Relaxed structures: amorphous Ga55In23Zn22 oxide

A learned potential made each cell by melting and quenching, and DFT then relaxed it at 0 K.

A cell of the glass, with its volume free (Ga23In9O57Zn9), relaxed in r2SCAN+rVV10:
98
Lattice="10.782 0 0 0 10.782 0 0 0 10.782" pbc="T T T"
Ga 10.575 10.232 0.025
O 4.061 5.779 0.053
O 0.46 1.172 0.241
O 6.227 0.934 0.311
O 8.818 10.541 0.529
Ga 7.063 2.617 0.661
O 0.088 3.781 0.724
O 3.355 0.261 0.812
O 1.32 6.693 0.946
O 5.567 3.572 1.283
Ga 10.63 5.591 1.264
Ga 3.016 6.396 1.47
Ga 5.513 8.248 1.544
O 0.612 9.406 1.473
Ga 4.976 0.589 1.648
O 3.683 8.083 1.75
Zn 2.477 9.61 1.893
O 9.479 6.906 2.113
O 8.062 2.22 2.166
Zn 9.199 0.592 2.312
Ga 0.723 3.14 2.335
O 6.187 6.818 2.374
O 5.536 9.814 2.567
O 2.415 2.554 2.728
Ga 10.51 8.33 2.687
O 0.373 4.863 2.999
O 3.307 5.421 3.018
O 5.085 1.57 3.126
In 4.424 3.543 3.086
O 10.388 1.975 3.307
In 7.893 6.27 3.31
O 9.39 9.724 3.375
Ga 8.81 2.913 3.736
Zn 4.892 6.37 3.836
O 2.756 10.292 3.847
O 1.02 7.804 3.942
O 5.973 4.774 4.038
Ga 4.529 9.698 4.169
O 8.611 4.65 4.389
In 1.468 5.752 4.513
In 2.265 1.766 4.645
O 4.645 7.978 4.8
Zn 5.738 1.568 4.995
O 7.502 2.394 5.006
O 8.115 7.527 4.953
Ga 8.704 9.281 5.016
O 4.117 2.772 5.129
In 1.365 9.399 5.311
O 1.733 3.74 5.512
Ga 7.01 4.226 5.506
O 5.23 10.584 5.579
O 3.177 5.935 5.826
O 1.493 0.58 6.131
O 10.253 8.981 6.105
O 10.199 2.342 6.166
O 0.031 5.72 6.192
O 7.928 10.42 6.249
Ga 3.671 4.179 6.281
Zn 9.308 6.802 6.346
Ga 3.927 7.51 6.427
Ga 0.159 3.955 6.544
O 5.521 4.645 6.689
O 2.648 8.8 6.834
In 8.357 1.872 6.985
O 8.005 4.049 7.23
Ga 6.131 10.554 7.222
O 6.318 1.637 7.301
Ga 0.596 1.353 7.582
O 3.278 3.26 7.827
O 8.566 7.541 7.934
In 9.257 9.552 7.898
O 4.928 7.486 7.955
Ga 6.437 4.267 8.247
O 9.731 0.824 8.345
Zn 4.564 1.847 8.282
O 4.574 10.678 8.349
O 0.492 3.192 8.393
Ga 2.95 9.813 8.418
O 7.235 9.861 8.683
O 1.962 0.623 8.823
O 2.039 5.804 8.801
In 6.767 7.625 8.898
Ga 2.056 4.007 9.005
Zn 3.666 6.875 9.284
O 5.524 3.17 9.406
O 10.636 9.098 9.394
O 6.768 5.637 9.46
In 0.824 7.287 9.714
O 2.62 8.486 9.651
Zn 8.562 5.085 9.789
O 8.264 3.171 10.143
Zn 10.092 2.56 10.184
O 10.012 6.059 10.282
O 2.815 3.117 10.508
Ga 7.193 10.272 10.497
Ga 2.257 1.317 10.574
Ga 4.514 4.025 10.655
O 6.376 8.619 10.77

A cell of the glass, with its volume free (Ga22In10O57Zn9), relaxed in r2SCAN+rVV10:
98
Lattice="10.7114 0 0 0 10.7114 0 0 0 10.7114" pbc="T T T"
O 1.833 5.891 0.196
Zn 7.688 7.064 0.311
Ga 10.687 5.771 0.474
O 10.136 0.223 0.594
Ga 5.705 4.852 0.6
In 2.11 7.98 0.565
O 10.71 3.37 0.898
O 8.874 5.616 1.088
O 4.011 9.571 1.168
Zn 10.099 9.025 1.328
O 6.092 6.398 1.514
O 7.094 0.257 1.673
Zn 3.439 0.713 1.746
Ga 6.233 1.992 1.69
Ga 8.849 0.879 1.77
O 8.406 8.263 1.868
O 8.145 2.616 2.1
O 5.628 3.74 2.097
O 1.164 9.187 2.095
O 1.634 1.455 2.348
O 3.114 7.138 2.308
Ga 0.867 3.158 2.474
O 0.279 6.137 2.472
Zn 6.908 9.27 2.585
O 2.349 4.184 2.817
Ga 3.616 8.808 2.843
O 4.892 1.444 2.989
In 9.007 6.647 3.13
Ga 1.975 5.979 3.183
O 9.758 0.074 3.259
Ga 5.69 6.517 3.283
Ga 0.987 10.65 3.252
O 5.289 8.439 3.456
In 4.128 3.414 3.601
Ga 8.587 3.282 3.814
O 2.902 10.196 3.769
O 10.414 2.968 3.863
O 8.517 5 4.314
O 4.613 5.367 4.25
Zn 6.161 0.939 4.42
O 7.094 7.072 4.383
O 7.265 10.011 4.463
O 9.839 8.25 4.704
Ga 9.083 9.965 4.836
O 7.485 2.255 4.909
O 2.057 6.234 5.001
O 1.058 0.508 5.163
O 3.05 2.408 5.186
Zn 1.001 2.566 5.171
Ga 3.046 0.481 5.334
In 5.88 8.784 5.537
O 4.941 0.176 5.783
In 0.388 7.013 5.84
In 7.693 5.979 6.12
In 4.064 5.965 6.216
O 9.248 0.403 6.336
O 4.13 8.025 6.369
Ga 8.096 1.856 6.64
O 0.715 3.41 6.818
O 9.666 5.918 6.811
O 5.949 5.146 6.858
O 7.213 8.047 6.906
In 0.554 0.316 7.238
O 2.733 10.678 7.19
Zn 2.527 3.35 7.418
O 8.461 3.498 7.392
Ga 4.662 0.783 7.548
O 1.05 7.746 7.626
O 6.568 1.679 7.73
Ga 10.098 4.318 7.726
O 2.883 5.306 7.735
Zn 2.82 8.632 7.681
O 4.153 2.47 8.042
Zn 6.489 3.835 8.157
Ga 7.335 8.508 8.652
O 10.518 9.754 8.694
O 10.604 1.608 8.757
Ga 10.382 7.929 8.874
O 5.19 10.464 8.981
O 7.834 10.225 9.136
O 8.667 7.387 9.227
O 2.111 3.353 9.436
Ga 9.435 0.338 9.544
Ga 6.693 0.951 9.51
O 10.164 4.826 9.498
Ga 2.696 5.123 9.545
O 3.201 8.291 9.552
Ga 3.904 2.587 9.92
O 6.923 4.482 9.964
O 6.19 8.064 10.041
O 8.275 1.766 10.236
Ga 4.712 9.13 10.188
O 4.233 4.43 10.337
In 1.018 1.91 10.486
O 2.932 1.181 10.664
O 5.561 1.916 10.656
In 8.727 3.755 10.696
O 0.086 7.713 10.697

A cell of the glass, with its volume free (Ga23In9O57Zn9), relaxed in r2SCAN+rVV10:
98
Lattice="10.6261 0 0 0 10.6261 0 0 0 10.6261" pbc="T T T"
O 3.081 5.037 0.051
O 6.048 5.506 0.064
Ga 2.029 6.585 0.058
O 4.929 2.547 0.378
O 6.922 8.39 0.49
Zn 0.252 10.173 0.531
O 7.334 0.679 0.618
Ga 0.296 2.8 0.621
Zn 6.646 3.747 0.921
Ga 3.504 3.547 1.079
O 0.618 5.84 1.091
O 2.292 8.099 1.102
Ga 6.303 6.914 1.357
O 3.842 10.068 1.454
In 5.554 0.803 1.688
O 1.831 3.062 1.653
Zn 7.879 9.742 1.652
O 1.098 0.42 1.949
In 9.539 6.778 1.862
O 9.935 2.925 2.216
O 7.545 6.089 2.518
O 4.921 7.329 2.494
O 6.615 2.86 2.588
Ga 3.343 8.305 2.634
O 3.896 4.451 2.687
O 9.013 8.579 2.674
Ga 2.744 0.389 2.843
In 1.669 4.98 2.754
O 4.132 1.593 3.032
O 6.447 10.146 3.07
Ga 0.207 1.553 3.234
O 9.195 0.611 3.359
O 10.535 6.051 3.644
In 8.294 2.543 3.739
O 2.515 6.83 3.729
Zn 4.316 6.076 3.867
In 5.058 3.158 3.998
O 3.192 9.559 4.01
Ga 9.452 9.581 4.126
O 1.648 1.048 4.324
Ga 7.371 5.78 4.331
O 1.598 4.162 4.664
O 5.702 5.075 4.746
O 0.456 8.994 4.676
O 8.471 4.425 4.808
O 10.119 2.582 4.901
Ga 10.379 4.546 4.927
Ga 1.042 7.191 4.957
In 6.366 10.466 5.021
O 6.64 1.959 5.264
Ga 2.026 9.814 5.535
O 8.281 9.792 5.578
In 2.282 2.445 5.729
O 7.678 6.984 5.756
O 4.188 3.251 5.918
O 0.086 6.006 6.141
O 4.671 6.76 6.419
O 1.977 8.106 6.402
O 2.652 0.472 6.724
Zn 9.97 2.093 6.748
Ga 4.733 4.881 6.652
O 5.756 9.37 6.719
Ga 9.143 6.559 6.89
Ga 6.245 7.542 6.865
Ga 6.733 2.65 7.034
O 10.462 0.179 7.278
Ga 8.94 9.854 7.285
O 1.059 2.811 7.365
O 8.311 1.936 7.637
O 6.277 4.353 7.635
Zn 3.014 7.143 7.621
O 9.41 8.124 7.861
O 3.434 5.138 8.011
O 5.69 1.511 8.104
O 8.98 5.204 8.108
Ga 5.928 10.269 8.33
In 1.416 0.915 8.451
O 6.898 7.083 8.542
Zn 2.015 3.991 8.708
O 7.716 9.969 8.732
Zn 0.438 8.458 8.918
Ga 7.366 5.183 9.132
O 0.989 6.609 9.112
Ga 4.405 1.664 9.427
O 2.718 2.238 9.462
O 3.58 7.585 9.494
Ga 10.166 5.495 9.592
Zn 4.504 5.825 9.588
O 1.683 9.806 9.614
O 4.579 10.391 9.566
In 8.361 1.577 9.71
Ga 8.149 8.138 9.707
O 0.359 3.904 9.789
O 7.796 3.565 10.062
O 10.396 1.303 10.196
Ga 3.297 9.235 10.428
O 8.737 6.335 10.459
O 9.759 8.814 10.479

A cell of the glass, with its volume free (Ga22In10O57Zn9), relaxed in r2SCAN+rVV10:
98
Lattice="10.7125 0 0 0 10.7125 0 0 0 10.7125" pbc="T T T"
In 1.853 3.129 0.33
O 3.982 3.923 0.35
O 2.658 6.7 0.419
Ga 4.245 0.36 0.703
In 8.904 3.963 0.745
O 5.826 9.797 0.729
O 6.87 4.207 0.922
Ga 3.894 8.022 0.918
O 0.07 10.255 0.881
O 8.125 0.596 1.06
In 9.196 7.149 1.139
O 5.433 1.795 1.252
O 10.598 2.814 1.313
O 2.809 1.579 1.489
O 3.269 9.682 1.504
Zn 1.651 0.014 1.873
O 5.278 7.333 1.904
Zn 1.762 6.291 2.107
Zn 9.387 10.076 2.125
O 2.068 4.314 2.207
Ga 6.86 1.165 2.359
In 3.931 3.261 2.44
Ga 6.255 8.865 2.423
O 8.606 5.421 2.504
O 0.063 7.108 2.491
O 8.134 8.512 2.544
Zn 6.839 4.618 2.854
Zn 0.657 3.383 3.115
O 2.924 7.514 3.324
O 7.114 2.664 3.383
O 6.216 10.501 3.382
O 4.99 4.916 3.538
Ga 4.652 6.815 3.737
O 1.104 10.323 3.7
Ga 9.822 6.122 3.759
O 9.039 10.573 3.934
Ga 2.317 9.027 4.243
O 5.996 8.044 4.253
O 3.766 2.675 4.425
O 0.422 5.013 4.439
Ga 8.304 8.903 4.485
O 0.053 2.334 4.571
Ga 10.568 0.529 4.733
O 3.582 10.248 4.833
O 9.108 7.315 4.964
In 7.099 2.683 5.421
Ga 4.131 4.309 5.406
O 8.536 4.299 5.414
In 5.576 9.756 5.44
Ga 3.638 1.241 5.577
O 3.979 6.291 5.56
O 1.379 8.155 5.611
Ga 10.315 3.824 5.739
In 1.758 6.146 6.087
O 7.598 9.556 6.098
O 5.445 1.075 6.166
O 5.657 3.864 6.322
O 2.493 4.229 6.312
O 10.279 10.521 6.423
In 8.596 6.261 6.721
O 10.578 5.502 6.955
O 6.602 6.463 6.953
Ga 0.479 8.999 6.955
O 2.604 1.46 7.082
O 7.951 1.728 7.106
Ga 4.857 6.995 7.122
O 4.643 8.79 7.077
O 10.505 2.868 7.332
Ga 8.499 10.637 7.316
Zn 1.697 3.143 7.741
O 9.804 8.003 7.751
Ga 6.214 4.739 7.911
Zn 5.851 1.426 8.047
Ga 8.864 3.045 8.14
O 2.038 6.782 8.131
O 8.075 4.697 8.176
O 1.587 9.585 8.39
O 4.718 5.719 8.489
Ga 2.41 0.515 8.653
O 6.75 10.488 8.739
Zn 5.035 9.553 8.787
O 5.907 3.09 8.927
In 0.272 5.878 8.996
O 9.338 10.546 9.022
O 1.696 4.349 9.373
Ga 2.164 8.067 9.446
Ga 9.834 8.818 9.438
O 4.074 0.541 9.513
O 1.304 1.614 9.627
Zn 3.386 5.416 9.785
O 3.936 8.412 9.806
O 8.816 2.573 9.886
O 0.434 7.796 10.185
In 10.148 1.167 10.514
O 9.62 5.62 10.51
O 8.334 8.503 10.49
Ga 7.384 10.137 10.456
Ga 5.661 3.246 10.698

A cell of the glass, with its volume free (Ga23In9O57Zn9), relaxed in r2SCAN+rVV10:
98
Lattice="10.5226 0 0 0 10.5226 0 0 0 10.5226" pbc="T T T"
O 6.907 1.397 0.185
O 9.564 1.301 0.296
Ga 0.935 1.568 0.368
Ga 1.813 5.034 0.41
In 4.47 7.374 0.399
Zn 6.612 5.092 0.732
Ga 1.579 8.603 0.686
O 6.308 8.644 0.656
O 2.019 3.064 0.826
O 8.123 6.488 0.921
O 4.129 0.785 0.995
O 3.564 5.457 0.961
Ga 3.79 2.617 1.071
Ga 8.039 2.683 1.056
Zn 9.496 9.988 1.11
Ga 9.663 5.433 1.424
In 6.013 10.517 1.517
O 3.191 8.441 1.679
O 9.5 3.494 1.918
O 0.954 5.781 1.913
O 5.62 6.274 2.119
O 0.426 8.945 2.061
O 0.653 1.191 2.385
O 6.947 3.783 2.434
In 7.087 7.765 2.444
O 8.286 9.616 2.603
O 4.239 3.285 2.731
Ga 4.209 5.201 2.718
O 6.664 1.154 3.095
O 9.354 5.915 3.228
Ga 10.323 2.568 3.272
O 5.525 9.106 3.34
Ga 3.694 8.979 3.353
Ga 0.986 10.186 3.358
Ga 5.822 2.695 3.623
Ga 0.882 5.481 3.727
O 2.822 5.379 3.94
Ga 8.029 0.273 4.042
Zn 9.534 7.794 4.038
O 2.73 10.464 3.981
In 7.524 5.139 4.129
O 0.866 3.672 4.236
O 7.571 7.308 4.438
O 9.224 1.649 4.489
Zn 2.724 3.317 4.639
O 5.4 4.978 4.667
O 0.033 9.356 4.706
O 3.225 7.993 4.809
O 4.369 2.222 5.044
O 0.404 6.619 5.152
Zn 6.155 8.494 5.225
O 6.778 2.951 5.278
O 7.588 9.939 5.573
O 8.823 4.694 5.686
In 3.845 6.186 5.66
In 1.445 8.356 5.925
In 3.504 0.581 5.962
Ga 5.191 3.591 6.145
In 8.568 2.68 6.235
O 1.761 1.873 6.339
O 3.384 4.253 6.432
O 5.088 9.85 6.55
Ga 9.795 5.978 6.598
O 5.463 7.193 6.632
O 2.726 7.132 7.244
O 2.24 9.879 7.185
Ga 6.795 10.223 7.218
O 0.025 7.692 7.492
O 0.554 5.126 7.639
O 9.831 0.126 7.734
Ga 1.044 0.7 7.651
In 1.831 3.491 7.712
Zn 4.164 8.453 7.655
O 7.189 1.349 7.935
O 5.621 3.737 7.948
Zn 6.738 6.621 7.884
O 9.47 2.965 8.028
O 8.505 5.989 8.09
O 7.543 8.736 8.165
Ga 9.447 8.933 8.277
Ga 1.478 6.546 8.455
O 4.315 1.218 8.639
Zn 8.881 1.357 9.025
O 1.323 1.916 9.02
Ga 9.169 4.509 9.037
O 2.693 4.849 9.11
Ga 5.88 2.139 9.161
Ga 4.537 4.685 9.202
O 4.104 8.882 9.496
O 5.628 6.156 9.559
Ga 3.529 0.067 9.84
O 1.76 7.126 10.149
Zn 7.795 7.919 10.119
O 9.53 8.799 10.104
O 7.791 3.899 10.162
O 10.466 4.957 10.269
O 5.032 3.375 10.436
O 1.74 10.344 10.43

A cell of the glass, with its volume free (Ga22In10O57Zn9), relaxed in r2SCAN+rVV10:
98
Lattice="10.583 0 0 0 10.583 0 0 0 10.583" pbc="T T T"
O 5.164 0.752 0.195
O 10.292 8.465 0.18
O 7.714 6.98 0.405
O 2.509 6.766 0.552
In 7.028 1.886 0.71
Ga 10.363 2.252 0.736
Ga 4.686 4.827 0.72
O 6.395 3.972 0.821
Ga 1.503 5.23 0.812
Ga 5.946 7.502 0.755
O 2.884 1.411 1.121
Ga 8.198 4.769 1.13
O 8.764 2.943 1.391
O 2.577 9.344 1.506
O 0.884 3.449 1.56
O 10.343 5.75 1.63
Ga 4.127 10.386 1.562
O 3.184 4.294 1.659
In 9.286 7.605 1.761
O 5.538 9.052 1.83
O 10.251 0.815 1.873
O 5.117 6.279 1.978
Zn 3.263 7.446 2.22
Ga 2.394 2.647 2.386
Zn 1.021 10.162 2.432
O 7.257 1.082 2.67
O 7.948 5.605 2.755
O 8.044 8.849 2.907
Ga 8.995 1.549 3.129
O 4.69 0.432 3.237
Ga 6.496 10.007 3.177
O 0.157 8.583 3.34
In 0.222 4.79 3.437
O 1.989 6.182 3.437
Ga 6.265 5.414 3.497
O 1.99 0.898 3.72
Zn 3.427 4.989 3.729
O 5.006 3.968 3.808
O 1.95 3.587 3.985
O 3.393 8.501 4.02
O 9.654 3.031 4.116
Ga 9.221 9.153 4.277
Ga 3.38 10.403 4.362
Zn 1.59 7.73 4.471
O 9.249 0.366 4.572
O 5.346 6.508 4.709
O 6.204 9.457 4.969
O 7.064 4.495 5.142
Ga 4.836 8.207 5.223
O 9.987 5.403 5.32
In 1.732 2.211 5.463
Ga 5.488 3.284 5.507
Ga 8.751 3.983 5.463
O 8.701 8.14 5.737
O 3.735 2.47 6.046
O 6.338 1.761 6.083
O 0.953 7.916 6.231
O 3.465 9.965 6.164
Zn 9.669 1.111 6.258
Ga 9.963 6.958 6.332
Zn 6.218 5.957 6.4
O 0.938 0.671 6.599
In 7.197 9.151 6.877
Zn 4.513 0.834 6.958
O 8.959 2.934 6.995
O 5.421 7.82 6.988
O 5.276 4.308 7.16
Zn 1.74 9.406 7.247
O 1.26 3.19 7.382
O 8.578 0.202 7.541
O 2.956 5.831 7.549
Ga 7.309 1.576 7.625
In 3.297 3.801 7.799
O 7.527 5.774 7.786
O 5.981 0.03 7.999
O 10.178 6.321 8.076
Ga 1.217 1.363 8.385
In 10.115 4.01 8.519
Ga 1.459 6.413 8.464
O 3.098 1.453 8.56
In 4.239 7.241 8.604
O 8.137 8.414 8.625
O 2.297 8.075 8.72
In 6.45 4.389 8.99
O 0.85 10.211 8.994
O 7.041 2.446 9.192
Ga 8.411 6.674 9.169
In 9.423 9.875 9.448
O 10.469 2.137 9.514
O 1.21 4.901 9.581
Ga 6.181 10.05 9.738
O 4.229 3.616 9.76
O 8.698 4.86 9.889
O 5.315 5.982 9.905
O 5.183 8.556 9.946
Ga 3.796 1.901 10.186
O 7.766 0.019 10.489
Zn 1.633 8.582 10.511
